Relaxed point defects in ZnIn2P4S12 (P2)

Each is one defect in a periodic cell, named by the atoms that it adds and removes. Nearby atoms may have rearranged, and its site needn't be the most stable one. Unless it was free, the lattice is the bulk crystal's, which may come from another functional.

One S vacancy (In6P12S35Zn3, charge -3, atomic moments summing to 0.7 μB), loosely relaxed in r2SCAN+rVV10:
56
Lattice="8.0011 0 -6.5233 0 10.476 0 10.1073 0 6.5825" pbc="T T T"
In 8.016 3.427 -6.506
Zn 8.041 6.984 -6.477
P 8.004 0.037 -5.405
S 6.068 0.052 -4.89
S 8.969 5.358 -4.934
S 8.988 8.795 -4.892
S 8.986 1.679 -4.808
S 5.118 1.531 -1.828
S 11.037 1.462 -1.781
S 14.207 3.57 -1.725
S 4.871 5.385 -1.678
S 8.034 10.409 -1.704
S 14.021 10.454 -1.691
S 2.085 3.589 -1.585
S 10.93 5.254 -1.62
S 8.019 6.911 -1.561
S 14.089 6.941 -1.59
S 11.156 8.62 -1.602
S 5.123 8.674 -1.623
S 7.997 3.541 -1.527
S 1.955 6.97 -1.51
P 6.094 10.439 -1.168
P 15.08 5.217 -1.11
P 12.089 10.391 -1.133
P 8.965 5.159 -1.035
P 2.995 5.273 -0.957
In 11.983 3.243 0.043
Zn 6.012 6.835 -0.031
Zn 12.053 6.843 -0.031
In 9.05 8.815 0.021
In 3.098 8.872 0.01
In 15.088 8.877 0.021
In 5.493 3.235 0.452
P 15.104 5.258 1.104
P 6.119 10.441 1.073
P 12.086 10.401 1.111
P 9.047 5.249 1.181
P 3.052 5.157 1.274
S 4.17 0.122 1.597
S 13.163 5.307 1.647
S 4.014 6.982 1.615
S 10.135 6.962 1.59
S 16.099 6.99 1.611
S 6.944 8.628 1.574
S 13.014 8.635 1.599
S 10.158 0.031 1.653
S 7.257 1.442 1.695
S 13.16 1.465 1.737
S 16.023 3.597 1.71
S 7.114 5.414 1.715
S 9.94 3.626 1.874
S 12.095 0.074 4.932
S 9.131 1.656 4.916
S 9.067 5.346 4.96
S 9.198 8.779 4.966
P 10.171 0.04 5.478

One interstitial Zn atom (In6P12S36Zn4, charge +2), relaxed in r2SCAN+rVV10:
58
Lattice="8.0011 0 -6.5233 0 10.476 0 10.1073 0 6.5825" pbc="T T T"
Zn 8.041 7.003 -6.489
P 8.011 0.016 -5.39
S 9.075 5.287 -4.879
S 6.019 6.978 -4.892
S 8.987 8.748 -4.886
S 6.086 0.052 -4.821
S 9.047 1.63 -4.812
S 5.969 3.571 -4.812
S 5.095 1.592 -1.701
S 2.104 3.566 -1.664
S 14.028 0.078 -1.617
S 11.074 1.636 -1.564
S 8.13 3.459 -1.582
S 14.238 3.572 -1.647
S 11.059 5.218 -1.566
S 4.996 5.288 -1.564
S 8.051 6.831 -1.598
S 2.051 6.974 -1.588
S 5.177 8.705 -1.589
S 11.165 8.696 -1.57
S 8.081 10.46 -1.576
S 14.132 6.973 -1.542
P 2.994 5.24 -1.073
P 9.092 5.168 -1.054
P 6.096 10.454 -1.083
P 15.137 5.254 -1.034
P 12.127 10.434 -1.045
Zn 9.103 1.716 0.04
In 0.032 3.328 0.018
In 5.868 3.361 0.027
Zn 12.189 6.943 0.023
In 9.087 8.641 0.037
In 3.034 8.911 0.014
In 12.309 3.368 0.059
Zn 5.985 6.934 0.102
In 15.144 8.91 0.079
P 3.045 5.25 1.136
P 9.092 5.169 1.144
P 6.056 10.436 1.135
P 15.185 5.242 1.175
P 12.085 10.457 1.172
S 7.111 1.638 1.644
S 4.042 6.974 1.644
S 4.156 0.075 1.712
S 10.057 3.465 1.679
S 7.125 5.214 1.661
S 13.183 5.289 1.665
S 10.126 6.841 1.683
S 7.022 8.7 1.664
S 13.007 8.715 1.694
S 10.097 10.466 1.654
S 13.084 1.597 1.786
S 3.951 3.572 1.75
S 12.093 0.053 4.915
S 9.13 1.627 4.906
S 9.109 5.297 4.989
S 9.2 8.74 4.991
P 10.168 0.014 5.485

One interstitial Zn atom (In6P12S36Zn4, charge -2), relaxed in r2SCAN+rVV10:
58
Lattice="8.0011 0 -6.5233 0 10.476 0 10.1073 0 6.5825" pbc="T T T"
P 7.967 0.077 -5.426
S 6.032 0.089 -4.903
S 8.91 5.476 -4.922
S 8.967 8.841 -4.9
S 8.99 1.696 -4.84
S 5.044 1.326 -2.001
S 14.54 3.683 -2.007
S 10.797 1.373 -1.695
S 13.912 0.126 -1.619
S 8.17 3.469 -1.645
S 2.084 3.623 -1.599
S 11.009 5.335 -1.59
S 4.865 5.401 -1.642
S 7.977 6.806 -1.592
S 14.136 7.008 -1.627
S 8.044 10.388 -1.633
S 1.991 7.046 -1.541
S 5.158 8.561 -1.543
S 11.18 8.576 -1.545
P 15.206 5.313 -1.187
P 6.058 10.364 -1.185
P 9.082 5.16 -1.069
P 2.966 5.317 -0.998
P 11.999 10.386 -1.031
In 12.489 3.189 -0.08
Zn 9.057 1.875 0.035
In 0.005 3.445 -0.002
Zn 12.127 6.797 0.013
Zn 0.01 7.117 -0.008
In 9.057 8.619 0.017
In 3.07 8.933 0.027
In 15.051 8.934 0.013
In 5.591 3.171 0.128
Zn 5.98 6.789 0.063
P 9.021 5.16 1.14
P 15.155 5.319 1.058
P 6.118 10.389 1.07
P 12.064 10.366 1.222
P 2.91 5.316 1.253
S 7.088 5.301 1.649
S 16.128 7.055 1.588
S 6.946 8.588 1.597
S 12.965 8.564 1.593
S 4.203 0.129 1.655
S 7.313 1.381 1.742
S 9.942 3.476 1.72
S 16.044 3.632 1.668
S 13.251 5.386 1.69
S 10.112 6.819 1.657
S 3.979 7.014 1.686
S 10.076 10.394 1.67
S 13.088 1.327 2.027
S 3.569 3.692 2.091
S 12.089 0.094 4.946
S 9.132 1.7 4.888
S 9.155 8.846 4.939
S 9.205 5.475 4.976
P 10.154 0.078 5.469

One interstitial Zn atom (In6P12S36Zn4, charge -4), relaxed in r2SCAN+rVV10:
58
Lattice="8.0011 0 -6.5233 0 10.476 0 10.1073 0 6.5825" pbc="T T T"
Zn 8.038 6.862 -6.393
P 8.12 10.462 -5.541
S 8.971 8.675 -4.998
S 9.262 1.411 -4.825
S 9.04 5.389 -4.775
S 5.671 3.742 -4.346
S 5.05 1.289 -2.197
S 11.187 1.503 -1.921
S 8.065 10.424 -1.78
S 14.109 10.419 -1.796
S 4.916 5.544 -1.587
S 10.962 5.584 -1.61
S 5.194 8.59 -1.601
S 11.218 8.652 -1.641
S 2.292 3.497 -1.507
S 8.335 3.479 -1.522
S 14.313 3.496 -1.462
S 1.939 6.882 -1.508
S 14.031 6.889 -1.518
S 7.987 6.852 -1.408
P 6.111 10.399 -1.295
P 12.171 10.432 -1.235
P 3.021 5.226 -0.956
P 9.108 5.173 -0.951
P 15.132 5.279 -0.908
In 5.614 3.178 -0.201
In 9.129 8.834 -0.078
In 3.06 8.864 -0.072
In 15.187 8.866 -0.057
Zn 5.97 6.925 0.089
Zn 12.098 6.91 0.083
In 17.888 3.234 0.169
In 11.551 3.251 0.24
P 6.093 10.473 0.982
P 12.191 10.456 0.996
P 3 5.333 1.295
P 9.027 5.263 1.309
P 15.028 5.301 1.355
S 10.248 0.037 1.53
S 16.27 0.123 1.503
S 4.175 0.185 1.51
S 7.017 8.717 1.536
S 13.083 8.698 1.544
S 7.398 1.42 1.588
S 13.249 1.525 1.602
S 4.036 7.109 1.648
S 7.015 5.376 1.722
S 13.054 5.43 1.719
S 10.056 6.972 1.745
S 16.093 7.045 1.685
S 3.854 3.812 2.178
S 9.546 3.621 2.392
Zn 7.227 3.313 2.968
S 9.191 1.381 4.539
S 12.156 10.425 4.773
S 9.28 8.594 4.94
S 9 5.546 4.984
P 10.215 10.386 5.313

One interstitial Zn atom (In6P12S36Zn4, charge +1, atomic moments summing to 0.6 μB), loosely relaxed in r2SCAN+rVV10:
58
Lattice="8.0011 0 -6.5233 0 10.476 0 10.1073 0 6.5825" pbc="T T T"
P 8.014 0.027 -5.393
S 9.043 5.337 -4.894
S 6.035 6.99 -4.907
S 8.995 8.768 -4.888
S 6.089 0.057 -4.823
S 9.049 1.64 -4.813
S 5.976 3.581 -4.824
S 5.08 1.523 -1.748
S 2.096 3.587 -1.656
S 14.269 3.585 -1.667
S 14.019 0.071 -1.615
S 11.055 1.6 -1.569
S 8.183 3.454 -1.595
S 4.955 5.334 -1.599
S 11.073 5.258 -1.563
S 8.054 6.821 -1.587
S 2.021 6.993 -1.579
S 5.188 8.66 -1.581
S 11.172 8.677 -1.562
S 8.082 10.444 -1.576
S 14.151 6.981 -1.547
P 9.115 5.16 -1.052
P 2.987 5.266 -1.065
P 6.093 10.426 -1.096
P 15.149 5.259 -1.046
P 12.116 10.423 -1.038
Zn 9.087 1.752 0.046
In 0.04 3.35 0.021
In 5.833 3.338 0.031
Zn 12.194 6.918 0.017
Zn 0.034 7.025 0.019
In 9.089 8.633 0.046
In 3.048 8.913 0.005
In 12.321 3.357 0.071
Zn 5.988 6.902 0.094
In 15.138 8.914 0.081
P 9.077 5.171 1.149
P 6.076 10.411 1.127
P 3.02 5.263 1.151
P 15.19 5.256 1.168
P 12.092 10.44 1.181
S 4.028 6.983 1.645
S 4.171 0.066 1.702
S 7.148 1.568 1.679
S 10.016 3.461 1.691
S 7.125 5.255 1.669
S 13.212 5.313 1.689
S 10.142 6.83 1.68
S 7.017 8.661 1.659
S 13.003 8.686 1.687
S 10.104 10.46 1.66
S 13.107 1.554 1.807
S 3.878 3.593 1.797
S 12.092 0.067 4.918
S 9.131 1.643 4.91
S 9.121 5.324 4.99
S 9.188 8.769 4.978
P 10.167 0.028 5.486

One interstitial Zn atom (In6P12S36Zn4, charge -1, atomic moments summing to 0.7 μB), relaxed in r2SCAN+rVV10:
58
Lattice="8.0011 0 -6.5233 0 10.476 0 10.1073 0 6.5825" pbc="T T T"
In 8.022 3.408 -6.508
P 7.995 0.052 -5.447
S 6.065 0.068 -4.906
S 8.905 5.457 -4.941
S 8.983 8.812 -4.935
S 9.022 1.663 -4.847
S 5.03 1.311 -2.031
S 14.335 3.616 -1.783
S 13.954 0.089 -1.656
S 10.944 1.516 -1.61
S 8.21 3.462 -1.64
S 2.073 3.613 -1.617
S 11.044 5.337 -1.555
S 4.864 5.404 -1.647
S 8.008 6.803 -1.586
S 1.969 7.024 -1.571
S 14.111 6.992 -1.587
S 5.206 8.553 -1.558
S 11.155 8.635 -1.568
S 8.072 10.416 -1.617
P 6.068 10.375 -1.194
P 9.093 5.158 -1.052
P 15.141 5.284 -1.11
P 12.053 10.401 -1.052
P 2.957 5.305 -1.02
Zn 9.003 1.831 0.041
In 12.325 3.324 0.004
Zn 12.129 6.879 0.034
In 9.047 8.628 0.036
In 3.073 8.924 -0.033
In 15.09 8.931 0.01
In 5.597 3.169 0.096
Zn 5.966 6.777 0.088
P 15.162 5.297 1.115
P 6.108 10.39 1.067
P 9.031 5.172 1.156
P 2.909 5.307 1.226
P 12.077 10.406 1.174
S 4.189 0.115 1.628
S 16.116 7.04 1.612
S 6.944 8.584 1.593
S 13.006 8.644 1.635
S 9.962 3.472 1.716
S 16.053 3.616 1.713
S 7.107 5.268 1.688
S 13.22 5.349 1.685
S 10.126 6.836 1.669
S 3.968 7.013 1.66
S 10.103 10.425 1.663
S 7.301 1.372 1.769
S 13.097 1.484 1.821
S 3.588 3.687 2.06
S 12.087 0.092 4.885
S 9.127 1.687 4.887
S 9.159 8.818 4.922
S 9.118 5.384 4.956
P 10.159 0.063 5.442
Zn 10.11 7.076 6.544

One interstitial Zn atom (In6P12S36Zn4, charge -3, atomic moments summing to 0.7 μB), relaxed in r2SCAN+rVV10:
58
Lattice="8.0011 0 -6.5233 0 10.476 0 10.1073 0 6.5825" pbc="T T T"
In 8.012 3.329 -6.435
Zn 8.025 6.962 -6.405
P 8.066 10.464 -5.486
S 6.126 0.076 -4.991
S 9.007 8.728 -4.947
S 9.142 1.516 -4.829
S 9.027 5.418 -4.817
S 5.875 3.688 -4.617
S 5.008 1.286 -2.15
S 11.151 1.477 -1.91
S 14.083 10.408 -1.773
S 4.897 5.479 -1.651
S 8.046 10.433 -1.746
S 2.221 3.537 -1.571
S 8.359 3.471 -1.562
S 10.988 5.555 -1.622
S 14.076 6.912 -1.561
S 5.174 8.589 -1.605
S 11.208 8.627 -1.61
S 14.272 3.525 -1.506
S 1.931 6.927 -1.53
S 8.006 6.845 -1.429
P 6.093 10.399 -1.266
P 12.145 10.415 -1.212
P 9.124 5.163 -0.971
P 3.004 5.258 -0.996
P 15.128 5.283 -0.954
In 5.718 3.169 -0.196
In 3.067 8.885 -0.076
Zn 5.98 6.913 0.025
In 9.121 8.827 -0.046
In 15.144 8.881 -0.024
Zn 12.112 6.866 0.08
In 11.548 3.226 0.238
P 6.077 10.45 1.015
P 12.173 10.438 1.025
P 3.003 5.323 1.255
P 9.036 5.251 1.293
P 15.084 5.293 1.274
S 4.16 0.155 1.548
S 6.99 8.679 1.534
S 10.233 0.036 1.573
S 13.247 1.499 1.616
S 4.037 7.075 1.627
S 13.058 8.663 1.561
S 7.396 1.353 1.685
S 7.026 5.397 1.707
S 13.13 5.359 1.724
S 10.084 6.943 1.743
S 16.108 7.045 1.667
S 3.801 3.755 2.094
S 9.528 3.602 2.372
Zn 7.204 3.33 2.935
S 12.117 0.009 4.812
S 9.165 1.542 4.81
S 9.235 8.674 4.929
S 9.056 5.444 5.048
P 10.193 10.429 5.388

One interstitial In atom (In7P12S36Zn3, charge +1), loosely relaxed in r2SCAN+rVV10:
58
Lattice="8.0011 0 -6.5233 0 10.476 0 10.1073 0 6.5825" pbc="T T T"
In 8.008 3.348 -6.498
Zn 7.984 7.041 -6.49
P 7.969 0.036 -5.441
S 6.034 0.072 -4.909
S 9.042 5.336 -4.865
S 8.943 8.769 -4.931
S 9.009 1.633 -4.826
S 6.022 3.642 -4.789
S 13.99 0.213 -1.662
S 4.823 1.423 -1.688
S 11.074 1.85 -1.656
S 14.303 7.041 -1.656
S 11.094 8.922 -1.746
S 7.95 10.386 -1.66
S 2.069 3.564 -1.636
S 14.365 3.617 -1.614
S 4.908 5.271 -1.6
S 8.103 6.822 -1.645
S 1.976 6.982 -1.606
S 5.137 8.603 -1.589
S 7.625 3.382 -1.452
P 9.323 5.12 -1.322
P 12.064 0.092 -1.158
S 11.454 5.796 -1.171
P 2.943 5.263 -1.078
P 5.964 10.395 -1.1
P 15.194 5.35 -1.037
In 8.928 1.821 -0.078
In 12.315 3.614 -0.072
In 9.085 8.58 -0.093
In 15.11 8.938 -0.056
In 5.653 3.273 0.019
Zn 6.084 6.831 0
In 3.006 8.875 -0.027
Zn 12.029 6.945 0.725
P 9.031 5.171 0.917
P 12.025 0.103 1.062
P 2.998 5.301 1.135
P 5.996 10.363 1.128
P 15.23 5.312 1.191
S 10.062 3.532 1.605
S 7.096 5.194 1.559
S 4.039 6.981 1.614
S 7.012 8.678 1.628
S 13.017 8.868 1.65
S 10.038 10.453 1.566
S 4.09 0.013 1.69
S 6.963 1.586 1.717
S 12.975 1.72 1.701
S 16.108 7.079 1.688
S 3.861 3.598 1.774
S 9.878 6.869 1.766
S 13.286 5.23 1.85
S 12.081 0.076 4.897
S 9.126 1.663 4.87
S 9.191 8.791 4.912
S 9.185 5.317 5.045
P 10.154 0.042 5.44

One interstitial In atom (In7P12S36Zn3, charge +3), loosely relaxed in r2SCAN+rVV10:
58
Lattice="8.0011 0 -6.5233 0 10.476 0 10.1073 0 6.5825" pbc="T T T"
Zn 7.987 7.042 -6.507
P 7.962 0.047 -5.401
S 8.995 5.337 -4.9
S 8.926 8.775 -4.893
S 6.035 0.084 -4.832
S 8.999 1.658 -4.818
S 5.058 1.615 -1.732
S 2.063 3.575 -1.666
S 14.236 3.608 -1.696
S 13.999 0.089 -1.622
S 11.092 1.671 -1.603
S 8.049 3.518 -1.631
S 11.027 5.228 -1.568
S 4.938 5.308 -1.566
S 8.012 6.854 -1.612
S 1.996 6.993 -1.616
S 14.107 7.007 -1.565
S 5.124 8.715 -1.599
S 11.115 8.719 -1.588
S 8.016 10.43 -1.603
P 9.061 5.202 -1.066
P 2.929 5.263 -1.084
P 15.119 5.295 -1.057
P 12.105 10.433 -1.057
P 6.018 10.464 -1.091
In 9.036 1.769 0.047
In 5.697 3.385 0.025
In 12.378 3.396 0.023
Zn 12.181 6.975 -0.013
In 9.036 8.614 0.032
In 2.956 8.918 -0.009
In 18.091 3.343 0.063
Zn 5.914 6.936 0.108
In 15.132 8.922 0.076
P 9.018 5.207 1.139
P 2.963 5.294 1.129
P 5.977 10.438 1.132
P 12.07 0 1.165
P 15.149 5.266 1.156
S 7.053 5.226 1.645
S 13.135 5.316 1.627
S 3.976 7.009 1.635
S 4.08 0.09 1.69
S 6.972 1.686 1.674
S 10.035 3.527 1.707
S 16.016 3.58 1.742
S 10.06 6.863 1.684
S 16.076 6.997 1.694
S 6.975 8.733 1.671
S 12.975 8.737 1.689
S 10.07 10.434 1.672
S 13.023 1.635 1.792
S 3.855 3.613 1.767
S 12.05 0.083 4.902
S 9.082 1.65 4.886
S 9.088 5.335 4.977
S 9.163 8.768 4.97
P 10.125 0.044 5.474

One interstitial In atom (In7P12S36Zn3, charge -1), loosely relaxed in r2SCAN+rVV10:
58
Lattice="8.0011 0 -6.5233 0 10.476 0 10.1073 0 6.5825" pbc="T T T"
Zn 7.996 6.981 -6.4
In 8.059 3.289 -6.343
P 8.045 10.428 -5.296
S 9.011 5.27 -4.888
S 9.133 1.54 -4.753
S 5.987 3.573 -4.78
S 6.051 7.01 -4.845
S 9.008 8.678 -4.821
S 6.129 0.074 -4.744
S 10.867 5.193 -1.788
S 11.093 9.013 -1.816
S 4.942 1.444 -1.686
S 11.195 1.766 -1.673
S 4.837 5.18 -1.699
S 5.053 8.57 -1.653
S 7.943 10.427 -1.699
S 14.113 0.067 -1.627
S 8.026 6.977 -1.565
S 8.154 3.546 -1.55
S 14.042 3.69 -1.489
S 14.156 7.063 -1.504
P 6.024 10.304 -1.152
P 12.18 0.135 -1.091
P 2.897 5.168 -1.116
P 8.976 5.274 -0.943
P 15.042 5.317 -0.87
Zn 11.929 7.012 -0.831
In 5.924 3.205 -0.123
Zn 6.047 6.762 -0.029
In 3.01 8.751 -0.023
In 9.163 8.95 0.049
In 12.038 3.507 0.104
In 15.068 8.981 0.192
P 2.982 5.132 1.093
S 10.743 7.22 1.137
P 6.021 10.224 1.061
P 12.123 0.152 1.165
P 15.142 5.278 1.333
P 9.236 5.725 1.251
S 6.707 4.96 1.369
S 7.079 1.39 1.49
S 10.161 0.278 1.625
S 3.724 3.384 1.615
S 3.954 6.86 1.596
S 7.04 8.526 1.586
S 13.125 1.794 1.703
S 4.134 10.339 1.675
S 10.256 3.996 1.793
S 13.117 8.992 1.817
S 13.249 5.342 1.869
In 8.022 3.33 3.112
S 12.034 3.511 4.922
S 12.013 6.897 4.984
S 12.06 10.465 4.959
S 9.118 1.583 5.078
S 8.99 5.328 5.069
S 9.158 8.711 5.085
P 10.174 10.409 5.596

One interstitial In atom (In7P12S36Zn3, charge -3), loosely relaxed in r2SCAN+rVV10:
58
Lattice="8.0011 0 -6.5233 0 10.476 0 10.1073 0 6.5825" pbc="T T T"
Zn 7.995 6.817 -6.433
In 7.82 3.245 -6.264
P 8.048 10.404 -5.421
S 8.908 8.587 -4.965
S 6.107 0.051 -4.912
S 9.186 5.382 -4.751
S 9.186 1.35 -4.695
S 11.218 1.627 -1.937
S 7.938 3.842 -1.894
S 14.089 0.056 -1.685
S 10.96 5.389 -1.653
S 11.146 8.808 -1.705
S 8.016 0.196 -1.601
S 5.042 1.672 -1.645
S 14.128 3.599 -1.597
S 1.992 6.82 -1.566
S 5.156 8.801 -1.625
S 5.068 5.469 -1.479
S 13.902 6.988 -1.483
S 8.02 7.076 -1.516
S 2.521 3.399 -1.306
P 12.142 0.03 -1.198
P 6.082 0.057 -1.08
P 9.008 5.326 -1.037
P 14.942 5.304 -0.964
P 3.128 5.221 -0.949
In 11.963 3.373 -0.124
In 6.112 3.43 -0.02
In 3.035 8.822 -0.033
In 15.118 8.877 -0.011
In 9.097 9.029 -0.023
Zn 11.879 7.11 0.108
Zn 6.228 6.965 0.202
S 9.606 2.91 0.683
P 12.087 0.089 1.049
P 5.963 0.026 1.14
P 9.246 5.034 1.169
P 3.129 5.339 1.243
P 14.897 5.268 1.268
S 9.984 7.316 1.46
S 4.015 0.084 1.592
S 13.156 1.708 1.559
S 7.186 5.185 1.619
S 12.863 5.39 1.614
S 4.139 7.083 1.65
S 13.082 8.859 1.601
S 10.223 0.127 1.721
S 15.963 6.965 1.718
S 7.016 8.836 1.679
S 6.911 1.674 1.759
S 4.114 3.718 1.841
S 15.62 3.657 2.077
In 10.533 3.41 3.282
S 8.965 1.312 4.713
S 12.053 10.439 4.857
S 8.852 5.476 4.955
S 9.236 8.546 5.017
P 10.12 10.363 5.425

One interstitial In atom (In7P12S36Zn3, charge +2, atomic moments summing to 0.7 μB), loosely relaxed in r2SCAN+rVV10:
58
Lattice="8.0011 0 -6.5233 0 10.476 0 10.1073 0 6.5825" pbc="T T T"
In 8.007 3.365 -6.507
P 7.966 0.048 -5.41
S 8.941 5.373 -4.908
S 8.931 8.784 -4.902
S 6.039 0.08 -4.847
S 9.005 1.655 -4.819
S 5.026 1.498 -1.812
S 8.106 3.542 -1.678
S 2.06 3.599 -1.652
S 14.219 3.616 -1.685
S 14.001 0.105 -1.633
S 11.089 1.678 -1.604
S 11.067 5.271 -1.552
S 4.889 5.378 -1.599
S 8.041 6.849 -1.621
S 14.098 7.017 -1.562
S 5.148 8.637 -1.579
S 11.123 8.738 -1.593
S 8.021 10.406 -1.603
P 9.089 5.201 -1.072
P 2.922 5.294 -1.06
P 15.11 5.301 -1.059
P 6.01 10.422 -1.114
P 12.106 10.447 -1.064
In 8.99 1.797 0.031
In 5.621 3.336 0.047
In 12.337 3.428 0.032
Zn 12.168 6.978 0.005
In 9.038 8.604 0.041
In 2.975 8.908 -0.021
Zn 5.903 6.896 0.119
Zn 18.086 7.045 0.07
In 15.126 8.934 0.057
P 9.038 5.227 1.139
P 6.011 10.391 1.123
P 12.074 0.009 1.155
P 2.925 5.294 1.164
P 15.153 5.273 1.155
S 6.964 8.646 1.648
S 4.107 0.064 1.678
S 7.046 1.554 1.748
S 10.057 3.541 1.704
S 16.023 3.587 1.736
S 7.111 5.255 1.681
S 13.157 5.323 1.652
S 10.135 6.872 1.662
S 3.949 7.002 1.66
S 16.075 7.012 1.68
S 12.995 8.755 1.685
S 10.08 10.449 1.662
S 13.035 1.644 1.769
S 3.736 3.625 1.863
S 12.053 0.095 4.901
S 9.094 1.672 4.895
S 9.07 5.345 4.962
S 12.052 7.009 4.988
S 9.153 8.789 4.956
P 10.128 0.054 5.468

One interstitial In atom (In7P12S36Zn3, charge -2, atomic moments summing to 0.7 μB), loosely relaxed in r2SCAN+rVV10:
58
Lattice="8.0011 0 -6.5233 0 10.476 0 10.1073 0 6.5825" pbc="T T T"
Zn 7.992 6.908 -6.424
In 7.992 3.328 -6.311
P 7.993 10.41 -5.308
S 8.951 8.648 -4.88
S 9.151 5.401 -4.78
S 6.069 10.426 -4.765
S 9.046 1.492 -4.683
S 11.235 1.582 -1.989
S 7.887 3.914 -1.941
S 14.172 3.602 -1.694
S 10.96 5.427 -1.686
S 11.165 8.769 -1.669
S 14.095 0.035 -1.64
S 8.01 0.22 -1.552
S 5.021 1.7 -1.625
S 1.989 6.958 -1.553
S 5.134 8.829 -1.596
S 5.021 5.456 -1.524
S 14.018 6.975 -1.53
S 8.011 7.104 -1.508
S 2.325 3.56 -1.406
P 12.142 0.004 -1.193
P 6.068 0.087 -1.053
P 3.081 5.324 -0.971
P 8.998 5.347 -1.044
P 15.032 5.278 -1.033
In 11.991 3.385 -0.256
In 6.114 3.437 -0.016
In 3.039 8.879 -0.012
In 15.091 8.859 0.044
In 9.075 8.989 0.008
Zn 11.87 7.052 0.108
Zn 6.205 6.963 0.192
S 9.599 2.887 0.497
P 12.088 0.072 1.065
P 5.959 0.045 1.169
P 9.252 4.98 1.152
P 14.978 5.212 1.181
P 3.117 5.358 1.219
S 13.138 1.721 1.529
S 10.003 7.279 1.485
S 4.011 0.095 1.63
S 7.185 5.179 1.603
S 12.951 5.293 1.582
S 13.062 8.836 1.637
S 15.984 6.921 1.706
S 4.134 7.077 1.671
S 6.99 8.839 1.7
S 10.227 0.093 1.794
S 6.914 1.687 1.789
S 15.824 3.565 1.843
S 4.046 3.694 1.776
In 10.579 2.792 3.02
S 11.987 0.1 4.95
S 9.002 5.342 5.012
S 9.203 8.637 5.036
S 8.886 1.466 5.105
P 10.078 10.42 5.567

One interstitial P atom (In6P13S36Zn3, charge +1), loosely relaxed in r2SCAN+rVV10:
58
Lattice="8.0011 0 -6.5233 0 10.476 0 10.1073 0 6.5825" pbc="T T T"
Zn 8.064 6.958 -6.429
P 8.003 10.443 -5.395
S 9.052 5.251 -4.875
S 9.011 8.728 -4.889
S 9.006 1.607 -4.829
S 5.965 3.539 -4.766
S 5.986 6.941 -4.838
S 6.085 10.431 -4.822
S 11.001 1.219 -1.981
S 7.984 0.056 -1.714
S 5.014 1.629 -1.677
S 2.069 3.539 -1.652
S 7.934 3.646 -1.688
S 14.115 10.363 -1.748
S 14.163 3.503 -1.552
S 4.928 5.278 -1.596
S 1.972 6.947 -1.588
S 8.019 6.922 -1.611
S 11.2 8.51 -1.556
S 5.109 8.734 -1.6
S 10.948 5.122 -1.5
S 14.072 6.879 -1.479
P 12.213 10.256 -1.206
P 6.062 0.025 -1.113
P 2.959 5.229 -1.077
P 8.974 5.208 -1.004
P 15.078 5.19 -0.958
P 10.211 2.093 -0.064
In 8.996 8.813 -0.128
In 0.02 3.302 0.006
In 5.958 3.367 0.047
Zn 11.991 6.782 0.026
Zn 5.984 6.994 0.005
In 3.022 8.912 -0.035
In 15.143 8.796 0.078
In 12.396 3.29 0.319
P 12.273 10.456 1.038
P 6.046 0.037 1.11
P 3.031 5.247 1.128
P 15.156 5.202 1.247
P 8.957 5.311 1.227
S 10.232 0.423 1.34
S 6.958 5.411 1.631
S 3.984 6.988 1.62
S 10.02 7.055 1.595
S 7.04 8.792 1.608
S 4.12 0.05 1.659
S 13.454 1.421 1.715
S 7.068 1.669 1.686
S 3.944 3.577 1.726
S 12.931 8.662 1.672
S 13.146 5.257 1.762
S 9.823 3.802 2.136
S 12.034 0.053 4.872
S 9.061 1.585 4.935
S 9.199 8.688 4.992
S 9.047 5.283 5.075
P 10.128 10.456 5.484

One interstitial P atom (In6P13S36Zn3, charge +3), relaxed in r2SCAN+rVV10:
58
Lattice="8.0011 0 -6.5233 0 10.476 0 10.1073 0 6.5825" pbc="T T T"
Zn 8.01 7.042 -6.446
P 8.063 0.051 -5.416
S 9.092 1.742 -4.893
S 9.017 5.365 -4.936
S 9.054 8.817 -4.879
S 6.16 0.133 -4.841
S 5.164 1.577 -1.825
S 14.336 3.634 -1.766
S 11.137 1.666 -1.666
S 2.035 3.599 -1.652
S 4.978 5.124 -1.674
S 8.039 10.433 -1.713
S 2.093 0.046 -1.618
S 14.063 0.129 -1.625
S 2.023 6.945 -1.641
S 8.142 6.887 -1.635
S 14.151 7.05 -1.579
S 11.112 5.29 -1.492
S 5.202 8.609 -1.528
S 11.194 8.748 -1.539
S 8.135 3.514 -1.382
P 6.113 10.418 -1.152
P 12.146 0.03 -1.054
P 3.078 5.282 -1.113
P 15.14 5.339 -1.086
P 9.154 5.257 -0.978
Zn 6.078 6.597 -0.198
In 3.329 1.951 -0.066
In 12.411 3.315 -0.133
In 3.099 8.701 0.001
In 15.167 8.983 0.035
In 17.944 3.454 0.069
Zn 12.213 7.05 0.08
In 9.111 8.835 0.06
P 8.728 2.173 0.292
P 6.196 0.105 1.061
P 3.006 5.276 1.11
P 15.148 5.301 1.133
P 12.111 0.047 1.177
P 8.972 5.386 1.207
S 6.88 2.034 1.483
S 9.819 3.519 1.647
S 13.146 5.288 1.585
S 4.088 6.926 1.626
S 4.24 0.127 1.651
S 13.086 1.71 1.744
S 7.061 5.48 1.686
S 10.156 6.94 1.726
S 16.094 7.029 1.677
S 13.129 8.812 1.681
S 3.929 3.638 1.781
S 16.014 3.608 1.755
S 7.118 8.954 1.759
S 10.205 10.411 1.812
S 9.194 1.659 4.853
S 9.127 5.394 4.965
S 9.29 8.78 4.977
P 10.207 0.059 5.477
